Relaxed structures from a DFT study of the Zr adatom on Al-terminated D023 Al3Zr(001)

They can include metastable forms and reference structures, such as a clean host or a free molecule. Learned potentials proposed many of the starting structures, and made any amorphous part.

A slab (Al64Zr17), relaxed in r2SCAN with the first 32 atoms held:
81
Lattice="8.0032 -8.0032 0 8.0032 8.0032 0 0 0 24" pbc="T T F"
Al 8.003 -6.002 6.5
Al 6.002 -4.002 6.5
Al 10.004 -4.002 6.5
Al 4.002 -2.001 6.5
Al 8.003 -2.001 6.5
Al 12.005 -2.001 6.5
Al 2.001 0 6.5
Al 6.002 0 6.5
Al 10.004 0 6.5
Al 14.006 0 6.5
Al 4.002 2.001 6.5
Al 8.003 2.001 6.5
Al 12.005 2.001 6.5
Al 6.002 4.002 6.5
Al 10.004 4.002 6.5
Al 8.003 6.002 6.5
Al 6.002 -6.002 8.645
Al 2.001 -2.001 8.645
Al 6.002 -2.001 8.645
Al 10.004 -2.001 8.645
Al 2.001 2.001 8.645
Al 6.002 2.001 8.645
Al 10.004 2.001 8.645
Al 6.002 6.002 8.645
Zr 4.002 -4.002 8.761
Zr 8.003 -4.002 8.761
Zr 0 0 8.761
Zr 4.002 0 8.761
Zr 8.003 0 8.761
Zr 12.005 0 8.761
Zr 4.002 4.002 8.761
Zr 8.003 4.002 8.761
Al 7.999 -6.002 10.805
Al 6.003 -4.015 10.806
Al 10.009 -4.009 10.793
Al 3.998 -2.012 10.785
Al 8.009 -2.013 10.79
Al 12.001 -1.989 10.785
Al 2.006 0.007 10.793
Al 6.003 -0.011 10.782
Al 9.999 0.01 10.789
Al 14.006 0.014 10.806
Al 4.01 2.001 10.789
Al 7.992 2.001 10.784
Al 12.009 2.001 10.804
Al 6.003 4.012 10.782
Al 9.999 3.992 10.789
Al 8.009 6.015 10.79
Zr 8.01 -3.993 12.832
Zr 0.007 -0.008 12.832
Zr 4.022 -0.014 12.812
Zr 7.983 -0.007 12.822
Zr 12 0.018 12.842
Zr 4.022 4.016 12.812
Zr 7.983 4.009 12.822
Zr 12 3.984 12.842
Al 2.012 -2.007 12.902
Al 5.998 -2.02 12.908
Al 10.016 -1.995 12.902
Al 14.002 -1.982 12.908
Al 5.992 2.001 12.917
Al 9.98 2.001 12.925
Al 9.995 -6.002 12.951
Al 6.035 -6.002 13.241
Al 10.097 -3.858 15.024
Al 4.059 -2.035 14.954
Al 7.974 -2.028 14.985
Al 12.062 -1.966 14.954
Al 2.094 -0.143 15.024
Al 9.963 -0.075 14.97
Al 5.979 0.031 14.993
Al 3.837 2.001 15.026
Al 8.033 2.001 14.995
Al 5.979 3.97 14.993
Al 9.963 4.076 14.97
Al 7.974 6.029 14.985
Al 6.019 -4.001 15.066
Al 14.022 -0.001 15.065
Al 11.801 2.001 15.146
Zr 8.244 -6.002 15.398
Al 13.8 2 16.761

A slab (Al64Zr17), relaxed in r2SCAN with the first 32 atoms held:
81
Lattice="8.0032 -8.0032 0 8.0032 8.0032 0 0 0 24" pbc="T T F"
Al 8.003 -6.002 6.5
Al 6.002 -4.002 6.5
Al 10.004 -4.002 6.5
Al 4.002 -2.001 6.5
Al 8.003 -2.001 6.5
Al 12.005 -2.001 6.5
Al 2.001 0 6.5
Al 6.002 0 6.5
Al 10.004 0 6.5
Al 14.006 0 6.5
Al 4.002 2.001 6.5
Al 8.003 2.001 6.5
Al 12.005 2.001 6.5
Al 6.002 4.002 6.5
Al 10.004 4.002 6.5
Al 8.003 6.002 6.5
Al 6.002 -6.002 8.645
Al 2.001 -2.001 8.645
Al 6.002 -2.001 8.645
Al 10.004 -2.001 8.645
Al 2.001 2.001 8.645
Al 6.002 2.001 8.645
Al 10.004 2.001 8.645
Al 6.002 6.002 8.645
Zr 4.002 -4.002 8.761
Zr 8.003 -4.002 8.761
Zr 0 0 8.761
Zr 4.002 0 8.761
Zr 8.003 0 8.761
Zr 12.005 0 8.761
Zr 4.002 4.002 8.761
Zr 8.003 4.002 8.761
Al 8.003 -5.998 10.8
Al 6.007 -4.002 10.8
Al 10 -4.002 10.8
Al 4.002 -2.005 10.786
Al 8.003 -2.005 10.8
Al 12.004 -2.004 10.786
Al 1.997 0 10.786
Al 6.006 0 10.786
Al 10.001 0 10.786
Al 14.009 0.001 10.786
Al 4.001 2.004 10.786
Al 8.003 2.002 10.789
Al 12.005 2.005 10.786
Al 6.003 4.002 10.79
Al 10.003 4.002 10.79
Al 8.003 6.001 10.79
Zr 8.003 -7.998 12.845
Zr 4.007 -4.002 12.845
Zr 8.004 -4.002 12.849
Zr 12 -4.002 12.845
Zr 4.002 0 12.8
Zr 8.003 -0.005 12.845
Zr 12.005 0 12.8
Zr 8.003 4.002 12.838
Al 2.005 -1.997 12.912
Al 5.998 -1.996 12.942
Al 10.009 -1.996 12.941
Al 14.001 -1.996 12.912
Al 2.006 1.996 12.942
Al 5.998 1.996 12.912
Al 10.008 1.997 12.912
Al 14.001 1.996 12.942
Al 3.989 -1.972 14.98
Al 12.017 -1.972 14.98
Al 2.03 -0.013 14.98
Al 5.974 0.012 14.98
Al 10.033 0.012 14.98
Al 13.977 -0.012 14.98
Al 4.014 1.972 14.98
Al 8.003 1.996 14.992
Al 11.993 1.972 14.98
Al 5.997 4.002 14.992
Al 10.008 4.002 14.992
Al 8.003 6.007 14.992
Al 8.003 -6.078 15.052
Al 5.927 -4.002 15.052
Al 10.08 -4.002 15.052
Al 8.003 -1.925 15.052
Zr 8.004 -4.001 16.804

A slab (Al64Zr17), relaxed in r2SCAN with the first 32 atoms held:
81
Lattice="8.0032 -8.0032 0 8.0032 8.0032 0 0 0 24" pbc="T T F"
Al 8.003 -6.002 6.5
Al 6.002 -4.002 6.5
Al 10.004 -4.002 6.5
Al 4.002 -2.001 6.5
Al 8.003 -2.001 6.5
Al 12.005 -2.001 6.5
Al 2.001 0 6.5
Al 6.002 0 6.5
Al 10.004 0 6.5
Al 14.006 0 6.5
Al 4.002 2.001 6.5
Al 8.003 2.001 6.5
Al 12.005 2.001 6.5
Al 6.002 4.002 6.5
Al 10.004 4.002 6.5
Al 8.003 6.002 6.5
Al 6.002 -6.002 8.645
Al 2.001 -2.001 8.645
Al 6.002 -2.001 8.645
Al 10.004 -2.001 8.645
Al 2.001 2.001 8.645
Al 6.002 2.001 8.645
Al 10.004 2.001 8.645
Al 6.002 6.002 8.645
Zr 4.002 -4.002 8.761
Zr 8.003 -4.002 8.761
Zr 0 0 8.761
Zr 4.002 0 8.761
Zr 8.003 0 8.761
Zr 12.005 0 8.761
Zr 4.002 4.002 8.761
Zr 8.003 4.002 8.761
Al 8.008 -6.003 10.805
Al 5.998 -4.009 10.793
Al 10.003 -4.016 10.806
Al 4.005 -1.989 10.785
Al 7.997 -2.013 10.79
Al 12.008 -2.012 10.785
Al 2 0.014 10.806
Al 6.007 0.01 10.789
Al 10.004 -0.011 10.782
Al 14.001 0.007 10.793
Al 3.997 2.001 10.804
Al 8.015 2.001 10.784
Al 11.997 2.001 10.789
Al 6.007 3.992 10.789
Al 10.004 4.012 10.782
Al 7.997 6.015 10.79
Zr 7.996 -3.993 12.832
Zr 4.006 0.018 12.842
Zr 8.024 -0.008 12.823
Zr 11.985 -0.014 12.812
Zr 4.006 3.984 12.842
Zr 8.024 4.009 12.823
Zr 11.985 4.016 12.812
Zr 7.996 7.995 12.832
Al 2.005 -1.982 12.908
Al 5.991 -1.995 12.902
Al 10.008 -2.02 12.908
Al 13.994 -2.007 12.902
Al 6.026 2.001 12.925
Al 10.014 2.001 12.917
Al 6.012 -6.003 12.951
Al 9.972 -6.003 13.241
Al 5.91 -3.858 15.024
Al 3.944 -1.966 14.954
Al 8.033 -2.028 14.985
Al 11.948 -2.036 14.954
Al 6.044 -0.075 14.97
Al 13.913 -0.144 15.024
Al 10.027 0.031 14.994
Al 7.973 2.001 14.995
Al 12.17 2.001 15.027
Al 10.028 3.971 14.994
Al 6.044 4.076 14.97
Al 8.033 6.029 14.985
Al 9.988 -4.002 15.065
Al 1.985 0 15.065
Al 4.205 2.001 15.146
Zr 7.763 -6.003 15.397
Al 2.206 2.001 16.762

A slab (Al64Zr17), relaxed in r2SCAN with the first 32 atoms held:
81
Lattice="8.0032 -8.0032 0 8.0032 8.0032 0 0 0 24" pbc="T T F"
Al 8.003 -6.002 6.5
Al 6.002 -4.002 6.5
Al 10.004 -4.002 6.5
Al 4.002 -2.001 6.5
Al 8.003 -2.001 6.5
Al 12.005 -2.001 6.5
Al 2.001 0 6.5
Al 6.002 0 6.5
Al 10.004 0 6.5
Al 14.006 0 6.5
Al 4.002 2.001 6.5
Al 8.003 2.001 6.5
Al 12.005 2.001 6.5
Al 6.002 4.002 6.5
Al 10.004 4.002 6.5
Al 8.003 6.002 6.5
Al 6.002 -6.002 8.645
Al 2.001 -2.001 8.645
Al 6.002 -2.001 8.645
Al 10.004 -2.001 8.645
Al 2.001 2.001 8.645
Al 6.002 2.001 8.645
Al 10.004 2.001 8.645
Al 6.002 6.002 8.645
Zr 4.002 -4.002 8.761
Zr 8.003 -4.002 8.761
Zr 0 0 8.761
Zr 4.002 0 8.761
Zr 8.003 0 8.761
Zr 12.005 0 8.761
Zr 4.002 4.002 8.761
Zr 8.003 4.002 8.761
Al 8.008 -6.002 10.805
Al 6.004 -4.002 10.788
Al 10.004 -4.007 10.805
Al 4.002 -1.999 10.788
Al 8.003 -2.003 10.788
Al 12.005 -2.003 10.788
Al 2.001 0.005 10.805
Al 6 0 10.788
Al 10.004 -0.001 10.782
Al 14.008 0 10.788
Al 3.997 2.001 10.805
Al 8.002 2.001 10.782
Al 12.006 2.001 10.782
Al 6 4.002 10.788
Al 10.004 4.003 10.782
Al 8.003 6.005 10.788
Zr 8.004 -4.002 12.841
Zr 0 0 12.841
Zr 4.001 0 12.841
Zr 8.007 0.004 12.813
Zr 12.001 0.004 12.813
Zr 4.001 4.001 12.841
Zr 8.007 3.998 12.813
Zr 12.001 3.998 12.813
Al 6.003 -6.002 12.934
Al 2.001 -2.001 12.934
Al 6.002 -2.001 12.889
Al 10.004 -2.001 12.934
Al 6.002 2.001 12.933
Al 10.004 2.001 12.931
Al 6.002 6.003 12.889
Al 2.001 2.001 13.15
Al 5.988 -3.985 14.96
Al 4.018 -2.015 14.96
Al 7.987 -1.986 14.96
Al 12.021 -1.986 14.96
Al 6.017 -0.016 14.96
Al 10.004 -0.011 14.996
Al 13.991 -0.017 14.96
Al 7.992 2.001 14.996
Al 12.016 2.001 14.996
Al 6.017 4.018 14.96
Al 10.004 4.013 14.996
Al 7.987 5.988 14.96
Al 7.955 -6.002 15.123
Al 10.004 -3.954 15.123
Al 2.001 -0.048 15.123
Al 4.049 2.001 15.123
Zr 2.001 2.001 16.997

A slab (Al64Zr17), relaxed in r2SCAN with the first 32 atoms held:
81
Lattice="8.0032 -8.0032 0 8.0032 8.0032 0 0 0 24" pbc="T T F"
Al 8.003 -6.002 6.5
Al 6.002 -4.002 6.5
Al 10.004 -4.002 6.5
Al 4.002 -2.001 6.5
Al 8.003 -2.001 6.5
Al 12.005 -2.001 6.5
Al 2.001 0 6.5
Al 6.002 0 6.5
Al 10.004 0 6.5
Al 14.006 0 6.5
Al 4.002 2.001 6.5
Al 8.003 2.001 6.5
Al 12.005 2.001 6.5
Al 6.002 4.002 6.5
Al 10.004 4.002 6.5
Al 8.003 6.002 6.5
Al 6.002 -6.002 8.645
Al 2.001 -2.001 8.645
Al 6.002 -2.001 8.645
Al 10.004 -2.001 8.645
Al 2.001 2.001 8.645
Al 6.002 2.001 8.645
Al 10.004 2.001 8.645
Al 6.002 6.002 8.645
Zr 4.002 -4.002 8.761
Zr 8.003 -4.002 8.761
Zr 0 0 8.761
Zr 4.002 0 8.761
Zr 8.003 0 8.761
Zr 12.005 0 8.761
Zr 4.002 4.002 8.761
Zr 8.003 4.002 8.761
Al 8.003 -6.005 10.808
Al 5.998 -4.005 10.784
Al 10.008 -4.005 10.784
Al 3.99 -1.994 10.776
Al 8.003 -2.003 10.786
Al 12.017 -1.994 10.776
Al 1.987 0.005 10.81
Al 6.006 -0.002 10.79
Al 10.001 -0.002 10.79
Al 14.02 0.006 10.81
Al 4.003 1.996 10.783
Al 8.003 1.994 10.792
Al 12.004 1.996 10.783
Al 6.014 4.001 10.778
Al 9.992 4.001 10.778
Al 8.003 6.007 10.812
Zr 8.003 -3.982 12.806
Zr 3.987 0.006 12.829
Zr 12.018 0.006 12.83
Zr 4.021 4.01 12.776
Zr 11.985 4.01 12.775
Al 5.973 -2.001 12.912
Al 10.033 -2.001 12.913
Zr 8.003 -0.035 12.866
Al 5.999 1.986 12.904
Al 10.007 1.986 12.904
Zr 8.003 3.976 12.854
Al 6.007 5.993 12.948
Al 9.999 5.993 12.947
Zr 8.003 7.993 12.885
Al 6.03 -5.973 13.027
Al 9.976 -5.973 13.027
Al 3.968 2.022 14.948
Al 12.038 2.023 14.948
Al 5.878 -3.915 14.981
Al 10.128 -3.915 14.982
Al 8.003 -2.113 15.034
Al 3.941 -1.989 14.98
Al 12.065 -1.988 14.982
Al 2.01 0.038 15.007
Al 5.983 -0.034 14.994
Al 10.023 -0.034 14.994
Al 13.997 0.038 15.007
Al 8.003 1.974 15.015
Al 5.93 3.94 14.993
Al 10.077 3.941 14.992
Al 8.003 5.778 15.076
Zr 8.003 -5.742 15.42
Al 8.004 7.72 16.661
